Relaxed structures from a DFT study of these cases:
- the sublimation Ta4Cl16F4(s) → Ta4Cl16F4(g); molecular crystal, 1 formula unit per primitive cell
- the sublimation 1/4 Ta4Cl16F4(s) → TaCl4F(g); molecular crystal, 1 formula unit per primitive cell
- gaseous Ta4Cl16F4 in the saturated vapor over solid Ta4Cl16F4; molecular crystal, 1 formula unit per primitive cell
- gaseous TaCl4F in the saturated vapor over solid Ta4Cl16F4; molecular crystal, 1 formula unit per primitive cell
- gaseous TaCl4F, the monomer of Ta4Cl16F4; 1 formula unit per primitive cell

They can include metastable forms, forms that only their symmetry keeps from distorting, and reference structures, such as a clean host or a free molecule. Many lattices were held, and may come from another functional.

The crystal (Ta4Cl16F4), relaxed in rev-vdW-DF2 with the lattice free:
{"group": "I-4", "cell": {"a": 12.574, "c": 8.048}, "sites": [["Cl", "8g", 0.0377, 0.7669, 0.7572], ["Cl", "8g", 0.043, 0.8284, 0.1957], ["Cl", "8g", 0.0597, 0.3707, 0.4319], ["Cl", "8g", 0.1902, 0.2921, 0.0467], ["F", "8g", 0.0831, 0.1261, 0.4916], ["Ta", "8g", 0.048, 0.7722, 0.47]]}

A free molecule (16 Cl, 4 F and 4 Ta atoms), relaxed in rev-vdW-DF2:
24
pbc="F F F"
Cl -1.965 1.84 2.541
Cl -2.05 4.235 0.143
Cl 0.919 2.927 -0.845
Cl 0.61 4.035 2.345
Cl -1.434 1.113 -3.226
Cl -3.309 -1.69 -2.889
Cl -4.299 1.282 -1.423
Cl -2.918 -1.191 0.442
Cl 2.293 0.787 4.034
Cl 3.283 -2.185 2.568
Cl -0.006 -1.409 2.853
Cl 3.52 0.742 0.875
Cl -0.121 -3.695 -0.189
Cl 3.065 -3.331 -1.288
Cl 0.405 -3.132 -3.49
Cl 2.004 -0.327 -2.45
F -1.419 1.233 -0.286
F 0.649 1.078 1.426
F -0.649 -1.078 -1.426
F 1.419 -1.233 0.286
Ta -0.558 2.71 0.92
Ta -2.479 -0.071 -1.532
Ta 1.947 -0.403 2.132
Ta 1.09 -2.236 -1.52

A free molecule (4 Cl, 1 F and 1 Ta atoms), relaxed in rev-vdW-DF2:
6
pbc="F F F"
F -1.346 -1.365 -0.306
Cl -1.697 1.515 0.079
Cl 1.582 1.604 0.359
Cl 0.904 -0.583 -2.006
Cl 0.587 -1.141 1.88
Ta -0.03 -0.03 -0.007
